Relaxed surfaces of EuCu5 (P6/mmm)

Miller indices refer to the conventional cell with roughly a = 5.1 Å, c = 4.0 Å. A slab's termination, or an adsorbate's site, needn't be the most stable one. Unless it was free, the lattice is the bulk crystal's, which may come from another functional.

A (0001) slab (10 Cu and 2 Eu atoms, net moment 14.4 μB), relaxed in RPBE with the first 6 atoms held:
12
Lattice="5.2489 0 0 -2.6244 4.5457 0 0 0 21.6311" pbc="T T F"
Eu 0 0 6.281
Cu 2.624 1.515 6.511
Cu 0 3.03 6.511
Cu 2.624 0 8.537
Cu -1.312 2.273 8.537
Cu 1.312 2.273 8.537
Cu 2.624 1.515 10.576
Cu 0 3.03 10.576
Eu 0 0 10.658
Cu 2.624 0 12.586
Cu -1.312 2.273 12.586
Cu 1.312 2.273 12.586

A (0001) slab (10 Cu and 2 Eu atoms, net moment 14.5 μB), relaxed in RPBE with the first 6 atoms held:
12
Lattice="5.2489 0 0 -2.6244 4.5457 0 0 0 21.6311" pbc="T T F"
Cu 2.624 0 6.54
Cu -1.312 2.273 6.54
Cu 1.312 2.273 6.54
Eu 0 0 8.537
Cu 2.624 1.515 8.537
Cu 0 3.03 8.537
Cu 2.624 0 10.587
Cu -1.312 2.273 10.603
Cu 1.312 2.273 10.587
Cu 2.608 1.505 12.605
Cu 0.017 3.04 12.605
Eu 0 0 12.927
